Relaxed crystal structures

BaCrAs (P4/nmm), relaxed in r2SCAN:
{"group": "P4/nmm", "origin": 2, "cell": {"a": 4.531, "c": 7.621}, "sites": [["Ba", "2c", 0.25, 0.25, 0.3238], ["Cr", "2a", 0.75, 0.25, 0], ["As", "2c", 0.25, 0.25, 0.8076]]}
